Relaxed crystal structures

CaAl12Si4O27 (P-3), relaxed in r2SCAN+rVV10:
{"group": "P-3", "cell": {"a": 7.219, "c": 8.593}, "sites": [["Ca", "1a", 0, 0, 0], ["Al", "6g", 0.0502, 0.2567, 0.3536], ["Al", "6g", 0.086, 0.4531, 0.8652], ["Si", "2d", "1/3", "2/3", 0.1416], ["Si", "2d", "1/3", "2/3", 0.5533], ["O", "1b", 0, 0, 0.5], ["O", "2d", "1/3", "2/3", 0.7507], ["O", "6g", 0.045, 0.2251, 0.7587], ["O", "6g", 0.1037, 0.4918, 0.2387], ["O", "6g", 0.155, 0.6987, 0.0008], ["O", "6g", 0.1638, 0.7432, 0.5076]]}

Ca4GeSiO8 (P21/m), relaxed in r2SCAN+rVV10:
{"group": "P2_1/m", "cell": {"a": 11.245, "b": 6.742, "c": 5.144, "beta": 89.97}, "sites": [["Ca", "2a", 0, 0, 0], ["Ca", "2d", 0.5, 0, 0.5], ["Ca", "2e", 0.2762, 0.25, 0.9907], ["Ca", "2e", 0.7842, 0.25, 0.51], ["Si", "2e", 0.0946, 0.25, 0.4255], ["Ge", "2e", 0.5982, 0.25, 0.0686], ["O", "2e", 0.0897, 0.25, 0.7422], ["O", "2e", 0.9602, 0.25, 0.2932], ["O", "4f", 0.16, 0.055, 0.2954], ["O", "2e", 0.5956, 0.25, 0.7308], ["O", "2e", 0.4536, 0.25, 0.2092], ["O", "4f", 0.6671, 0.0434, 0.216]]}

Ca2BeGeSiO7 (P21), relaxed in r2SCAN+rVV10:
{"group": "P2_1", "cell": {"a": 7.46, "b": 7.462, "c": 5.044, "beta": 90.33}, "sites": [["Ca", "2a", 0.083, 0.163, 0.5147], ["Ca", "2a", 0.4098, 0.8363, 0.5116], ["Be", "2a", 0.752, 0.001, 0], ["Si", "2a", 0.9002, 0.3512, 0.962], ["Ge", "2a", 0.6003, 0.6513, 0.9682], ["O", "2a", 0.7593, 0.4989, 0.8261], ["O", "2a", 0.8917, 0.3601, 0.2797], ["O", "2a", 0.6128, 0.6395, 0.3081], ["O", "2a", 0.8367, 0.1647, 0.823], ["O", "2a", 0.0893, 0.4051, 0.8248], ["O", "2a", 0.6604, 0.8492, 0.8071], ["O", "2a", 0.4049, 0.5813, 0.8055]]}

SrCaMgGeSiO7 (P21), relaxed in r2SCAN+rVV10:
{"group": "P2_1", "cell": {"a": 7.956, "b": 7.989, "c": 5.124, "beta": 90.92}, "sites": [["Sr", "2a", 0.0856, 0.166, 0.5054], ["Ca", "2a", 0.413, 0.8297, 0.5093], ["Mg", "2a", 0.7562, 0.0016, -0.0019], ["Si", "2a", 0.8815, 0.3591, 0.9378], ["Ge", "2a", 0.5974, 0.6428, 0.9452], ["O", "2a", 0.7393, 0.4915, 0.8146], ["O", "2a", 0.8802, 0.362, 0.2509], ["O", "2a", 0.6024, 0.6418, 0.2811], ["O", "2a", 0.8273, 0.1871, 0.7899], ["O", "2a", 0.0546, 0.4203, 0.8027], ["O", "2a", 0.6628, 0.8242, 0.7847], ["O", "2a", 0.4155, 0.5843, 0.7744]]}

CaLa4Si3O13 (P-3), relaxed in r2SCAN+rVV10:
{"group": "P-3", "cell": {"a": 9.614, "c": 7.144}, "sites": [["Ca", "2d", "1/3", "2/3", 0.0117], ["La", "2d", "1/3", "2/3", 0.5105], ["La", "6g", 0.2301, 0.9832, 0.2461], ["Si", "6g", 0.4038, 0.374, 0.2457], ["O", "6g", 0.329, 0.492, 0.2511], ["O", "6g", 0.5979, 0.4692, 0.2218], ["O", "6g", 0.3158, 0.2428, 0.0796], ["O", "6g", 0.3646, 0.2668, 0.438], ["O", "2c", 0, 0, 0.2734]]}

CaY4Si3O13 (P-3), relaxed in r2SCAN+rVV10:
{"group": "P-3", "cell": {"a": 9.307, "c": 6.784}, "sites": [["Ca", "2d", "1/3", "2/3", 0.0018], ["Y", "2d", "1/3", "2/3", 0.4993], ["Y", "6g", 0.2334, 0.9954, 0.2486], ["Si", "6g", 0.3985, 0.3712, 0.2526], ["O", "6g", 0.3146, 0.486, 0.2566], ["O", "6g", 0.6001, 0.4746, 0.2563], ["O", "6g", 0.3344, 0.2475, 0.0631], ["O", "6g", 0.3414, 0.2465, 0.4419], ["O", "2c", 0, 0, 0.253]]}

CaY8MgSi6O26 (P3), relaxed in r2SCAN:
{"group": "P3", "cell": {"a": 9.31, "c": 6.715}, "sites": [["Mg", "1b", "1/3", "2/3", 0.0164], ["Ca", "1c", "2/3", "1/3", 0.9954], ["Y", "1b", "1/3", "2/3", 0.5074], ["Y", "1c", "2/3", "1/3", 0.4983], ["Y", "3d", 0.2342, 0.9974, 0.2512], ["Y", "3d", 0.7689, 0.0061, 0.7561], ["Si", "3d", 0.3989, 0.3764, 0.2476], ["Si", "3d", 0.5965, 0.6287, 0.7552], ["O", "3d", 0.3156, 0.4919, 0.2388], ["O", "3d", 0.6733, 0.5082, 0.7372], ["O", "3d", 0.6005, 0.4767, 0.2549], ["O", "3d", 0.3972, 0.5328, 0.7883], ["O", "3d", 0.339, 0.2479, 0.0624], ["O", "3d", 0.697, 0.765, 0.9279], ["O", "3d", 0.3384, 0.2535, 0.4422], ["O", "3d", 0.6309, 0.7404, 0.5536], ["O", "1a", 0, 0, 0.2439], ["O", "1a", 0, 0, 0.7125]]}

CaY3BiSi3O13 (P-3), relaxed in r2SCAN:
{"group": "P-3", "cell": {"a": 9.386, "c": 6.859}, "sites": [["Ca", "2d", "1/3", "2/3", -0.0096], ["Bi", "2d", "1/3", "2/3", 0.4824], ["Y", "6g", 0.2325, 0.9977, 0.2476], ["Si", "6g", 0.3943, 0.3711, 0.2488], ["O", "6g", 0.3037, 0.4809, 0.2482], ["O", "6g", 0.593, 0.4811, 0.2402], ["O", "6g", 0.3252, 0.2432, 0.0669], ["O", "6g", 0.3401, 0.2516, 0.4402], ["O", "2c", 0, 0, 0.2574]]}

CaLu3BiSi3O13 (P-3), relaxed in r2SCAN:
{"group": "P-3", "cell": {"a": 9.289, "c": 6.789}, "sites": [["Ca", "2d", "1/3", "2/3", 0.9893], ["Bi", "2d", "1/3", "2/3", 0.4827], ["Lu", "6g", 0.232, 0.9993, 0.2478], ["Si", "6g", 0.3909, 0.3694, 0.2482], ["O", "6g", 0.296, 0.4767, 0.2471], ["O", "6g", 0.5915, 0.4843, 0.2413], ["O", "6g", 0.3244, 0.2402, 0.0644], ["O", "6g", 0.3363, 0.2477, 0.4406], ["O", "2c", 0, 0, 0.2558]]}

Ca2Y2HfSi3O13 (P21/m), relaxed in r2SCAN:
{"group": "P2_1/m", "cell": {"a": 9.245, "b": 6.763, "c": 9.159, "beta": 119.43}, "sites": [["Ca", "4f", 0.3247, 0.0012, 0.6611], ["Hf", "2e", 0.245, 0.25, 1.0029], ["Y", "2e", 0.0139, 0.25, 0.239], ["Y", "2e", 0.7603, 0.25, 0.7664], ["Si", "2e", 0.3928, 0.25, 0.3688], ["Si", "2e", 0.6293, 0.25, 0.0137], ["Si", "2e", 0.9778, 0.25, 0.6123], ["O", "2e", 0.2977, 0.25, 0.4749], ["O", "2e", 0.5184, 0.25, 0.8139], ["O", "2e", 0.179, 0.25, 0.7273], ["O", "2e", 0.5923, 0.25, 0.478], ["O", "2e", 0.5206, 0.25, 0.1094], ["O", "2e", 0.8997, 0.25, 0.41], ["O", "4f", 0.3278, 0.0692, 0.2325], ["O", "4f", 0.7583, 0.0608, 0.0744], ["O", "4f", 0.902, 0.06, 0.6604], ["O", "2e", 0.0251, 0.25, -0.0091]]}

Ca2Y2HfSi3O13 (P-1), relaxed in r2SCAN+rVV10:
{"group": "P-1", "cell": {"a": 9.216, "b": 6.737, "c": 9.117, "alpha": 89.23, "beta": 119.37, "gamma": 89.48}, "sites": [["Ca", "2i", 0.337, 0.0006, 0.6618], ["Ca", "2i", 0.3081, 0.4986, 0.6576], ["Hf", "2i", 0.2455, 0.2408, 0.0023], ["Y", "2i", 0.0157, 0.2609, 0.2374], ["Y", "2i", 0.7598, 0.245, 0.7668], ["Si", "2i", 0.3929, 0.2579, 0.3693], ["Si", "2i", 0.6291, 0.2604, 0.0125], ["Si", "2i", 0.9785, 0.2342, 0.6119], ["O", "2i", 0.2974, 0.2529, 0.4755], ["O", "2i", 0.5178, 0.2682, 0.812], ["O", "2i", 0.1802, 0.2284, 0.7292], ["O", "2i", 0.5923, 0.2711, 0.4774], ["O", "2i", 0.5204, 0.2413, 0.1083], ["O", "2i", 0.9011, 0.2342, 0.409], ["O", "2i", 0.347, 0.0667, 0.2451], ["O", "2i", 0.3063, 0.4276, 0.2205], ["O", "2i", 0.7648, 0.0762, 0.0602], ["O", "2i", 0.7526, 0.4528, 0.0855], ["O", "2i", 0.8969, 0.0523, 0.663], ["O", "2i", 0.907, 0.4333, 0.6552], ["O", "2i", 0.0245, 0.246, 0.9885]]}

Ca2Y2HfSi3O13 (P-1), relaxed in r2SCAN+rVV10:
{"group": "P-1", "cell": {"a": 9.418, "b": 9.481, "c": 6.56, "alpha": 89.68, "beta": 90.3, "gamma": 119.77}, "sites": [["Hf", "2i", 0.3425, 0.6825, 0.0054], ["Ca", "2i", 0.3351, 0.662, 0.4989], ["Ca", "2i", 0.2313, 1.0122, 0.2495], ["Y", "2i", -0.0233, 0.2244, 0.252], ["Y", "2i", 0.7729, 0.7605, 0.2569], ["Si", "2i", 0.4118, 0.3829, 0.2288], ["Si", "2i", 0.615, 0.0357, 0.2422], ["Si", "2i", 0.9746, 0.5947, 0.2365], ["O", "2i", 0.3605, 0.5219, 0.2138], ["O", "2i", 0.491, 0.8429, 0.2324], ["O", "2i", 0.1619, 0.636, 0.2274], ["O", "2i", 0.6117, 0.4641, 0.2148], ["O", "2i", 0.5256, 0.1453, 0.2322], ["O", "2i", 0.8558, 0.398, 0.2119], ["O", "2i", 0.3433, 0.2538, 0.0424], ["O", "2i", 0.7346, 0.1067, 0.0442], ["O", "2i", 0.9284, 0.6854, 0.0601], ["O", "2i", 0.349, 0.2803, 0.4398], ["O", "2i", 0.734, 0.09, 0.4401], ["O", "2i", 0.9211, 0.6486, 0.4458], ["O", "2i", 0.9798, 0.0017, 0.2572]]}
